Relaxed structures from a DFT study of these cases:
- P in place of one Co atom 0.2 Å below the Al/Co-terminated CoAl(110) surface
- P in place of one Co atom 4.1 Å below the Al/Co-terminated CoAl(110) surface

They can include metastable forms, forms that only their symmetry keeps from distorting, and reference structures, such as a clean host or a free molecule. Many lattices were held, and may come from another functional. Learned potentials proposed many of the starting structures, and made any amorphous part.

A slab (36 Al, 35 Co and 1 P atoms), relaxed in rev-vdW-DF2 with the first 24 atoms held:
72
Lattice="8.509 0 0 -2.8363 8.0223 0 0 0 23.5" pbc="T T F"
Al 0 0 5.5
Co 6.145 0.669 5.5
Al 3.782 1.337 5.5
Co 1.418 2.006 5.5
Al -0.945 2.674 5.5
Co 5.2 3.343 5.5
Al 2.836 4.011 5.5
Co 0.473 4.68 5.5
Al -1.891 5.348 5.5
Co 4.255 6.017 5.5
Al 1.891 6.685 5.5
Co -0.473 7.354 5.5
Co 4.255 0 7.506
Al 1.891 0.669 7.506
Co -0.473 1.337 7.506
Al 5.673 2.006 7.506
Co 3.309 2.674 7.506
Al 0.945 3.343 7.506
Co -1.418 4.011 7.506
Al 4.727 4.68 7.506
Co 2.364 5.348 7.506
Al 0 6.017 7.506
Co -2.364 6.685 7.506
Al 3.782 7.354 7.506
Al 0 0 9.512
Co 6.145 0.671 9.511
Al 3.78 1.336 9.501
Co 1.413 2.005 9.507
Al -0.948 2.678 9.511
Co 5.2 3.343 9.515
Al 2.836 4.011 9.501
Co 0.472 4.681 9.514
Al -1.889 5.344 9.511
Co 4.261 6.017 9.509
Al 1.894 6.686 9.502
Co -0.473 7.351 9.513
Al 1.887 0.665 11.521
Co -0.477 1.352 11.51
Al 5.673 2.009 11.525
Co 3.298 2.668 11.492
Al 0.941 3.345 11.522
Co -1.42 4.013 11.54
Al 4.728 4.678 11.526
Co 2.375 5.352 11.492
Al 0.002 6.016 11.528
Co -2.357 6.67 11.517
Al 3.789 7.353 11.522
Co 1.42 8.021 11.504
Al -0.003 0.01 13.473
Co 6.157 0.68 13.501
Al 3.774 1.33 13.51
Co 1.407 2.008 13.506
Co 5.191 3.342 13.502
Al 2.836 4.008 13.508
Co 0.474 4.685 13.497
Co 4.279 6.014 13.529
Al 1.901 6.689 13.514
Co -0.491 7.336 13.528
Al -0.959 2.716 13.62
Al 6.628 5.314 13.613
Co 4.256 0.009 15.425
Co -0.437 1.239 15.419
Co 3.352 2.677 15.428
Co 2.328 5.326 15.419
Co -2.387 6.762 15.507
Al 5.707 2.002 15.598
Al 0.94 3.317 15.593
Al 3.73 7.324 15.643
Al 1.945 0.688 15.652
Al 4.686 4.669 15.654
Al 0.034 6.024 15.654
P 6.607 5.357 17.027

A slab (36 Al, 35 Co and 1 P atoms), relaxed in rev-vdW-DF2 with the first 24 atoms held:
72
Lattice="8.509 0 0 -2.8363 8.0223 0 0 0 23.5" pbc="T T F"
Al 0 0 5.5
Co 6.145 0.669 5.5
Al 3.782 1.337 5.5
Co 1.418 2.006 5.5
Al -0.945 2.674 5.5
Co 5.2 3.343 5.5
Al 2.836 4.011 5.5
Co 0.473 4.68 5.5
Al -1.891 5.348 5.5
Co 4.255 6.017 5.5
Al 1.891 6.685 5.5
Co -0.473 7.354 5.5
Co 4.255 0 7.506
Al 1.891 0.669 7.506
Co -0.473 1.337 7.506
Al 5.673 2.006 7.506
Co 3.309 2.674 7.506
Al 0.945 3.343 7.506
Co -1.418 4.011 7.506
Al 4.727 4.68 7.506
Co 2.364 5.348 7.506
Al 0 6.017 7.506
Co -2.364 6.685 7.506
Al 3.782 7.354 7.506
Al 0.001 0.004 9.502
Co 6.148 0.663 9.519
Al 3.787 1.338 9.511
Co 1.42 2.005 9.517
Al 7.558 2.67 9.511
Co 5.197 3.349 9.52
Al 2.834 4.009 9.501
Co 0.457 4.671 9.502
Al -1.89 5.348 9.5
Co 4.254 6.017 9.522
Al 1.889 6.688 9.5
Co -0.46 7.363 9.501
Co 4.271 -0.001 11.525
Al 1.903 0.673 11.529
Co 8.027 1.324 11.525
Al 5.668 2.017 11.518
Co 3.316 2.687 11.523
Al 0.926 3.334 11.52
Co 7.074 4.016 11.527
Co 2.331 5.335 11.471
Al 0.006 6.024 11.512
Co -2.334 6.699 11.47
Al 4.712 4.722 11.559
Al 3.798 7.308 11.563
Co 6.133 0.696 13.469
Co 1.416 2.006 13.518
Al 2.81 4.027 13.474
Co 0.467 4.679 13.521
Al -1.889 5.382 13.477
Al 1.95 6.656 13.512
Co -0.467 7.351 13.52
Al 5.649 7.962 13.512
Al 3.774 1.35 13.561
Al 7.558 2.684 13.562
Co 5.186 3.379 13.553
P 4.651 4.914 15.11
Co -0.434 1.263 15.428
Co 1.433 7.949 15.428
Co 3.433 2.835 15.52
Co 6.901 4.047 15.519
Co 2.434 5.294 15.452
Co 6.11 6.612 15.461
Al 1.943 0.698 15.632
Al 5.726 1.854 15.57
Al 0.908 3.322 15.632
Al -0.001 5.979 15.627
Al 3.781 7.339 15.598
Al 5.049 3.752 17.227

A slab (36 Al, 35 Co and 1 P atoms), relaxed in rev-vdW-DF2 with the first 24 atoms held:
72
Lattice="8.509 0 0 -2.8363 8.0223 0 0 0 23.5" pbc="T T F"
Al 0 0 5.5
Co 6.145 0.669 5.5
Al 3.782 1.337 5.5
Co 1.418 2.006 5.5
Al -0.945 2.674 5.5
Co 5.2 3.343 5.5
Al 2.836 4.011 5.5
Co 0.473 4.68 5.5
Al -1.891 5.348 5.5
Co 4.255 6.017 5.5
Al 1.891 6.685 5.5
Co -0.473 7.354 5.5
Co 4.255 0 7.506
Al 1.891 0.669 7.506
Co -0.473 1.337 7.506
Al 5.673 2.006 7.506
Co 3.309 2.674 7.506
Al 0.945 3.343 7.506
Co -1.418 4.011 7.506
Al 4.727 4.68 7.506
Co 2.364 5.348 7.506
Al 0 6.017 7.506
Co -2.364 6.685 7.506
Al 3.782 7.354 7.506
Al 0.008 0.004 9.498
Co 6.189 0.684 9.48
Al 3.787 1.316 9.534
Co 1.439 2.008 9.533
Al -0.935 2.68 9.507
Co 5.183 3.326 9.533
Al 2.831 4.027 9.531
Co 0.479 4.691 9.522
Al 6.6 5.332 9.503
Co 4.242 6.022 9.524
Al 1.886 6.703 9.496
Co -0.512 7.334 9.481
Al 1.872 0.682 11.523
Co 8.021 1.341 11.521
Al 5.669 2.015 11.524
Al 0.947 3.353 11.546
Co 7.077 3.989 11.527
Al 4.717 4.688 11.546
Al -0.06 5.938 11.513
Co -2.327 6.679 11.521
Al 3.887 7.342 11.515
Co 3.292 2.717 11.55
Co 2.334 5.444 11.584
P 1.473 7.866 11.854
Co 6.082 0.605 13.495
Co 1.418 1.998 13.52
Co 5.2 3.335 13.52
Co 0.467 4.657 13.543
Co 4.276 6.012 13.541
Co -0.382 7.351 13.49
Al -2.817 8.013 13.547
Al 7.548 2.642 13.552
Al 2.838 4.01 13.601
Al -1.875 5.345 13.556
Al 3.754 1.419 13.694
Al 1.937 6.552 13.812
Co 8.033 1.303 15.461
Co -1.411 3.994 15.462
Co -2.346 6.685 15.466
Co 4.252 0.009 15.559
Co 3.297 2.707 15.57
Co 2.401 5.248 15.623
Al 1.891 0.663 15.696
Al 5.685 1.999 15.698
Al 0.919 3.301 15.703
Al 4.772 4.673 15.703
Al 0.004 5.994 15.73
Al 3.792 7.328 15.73
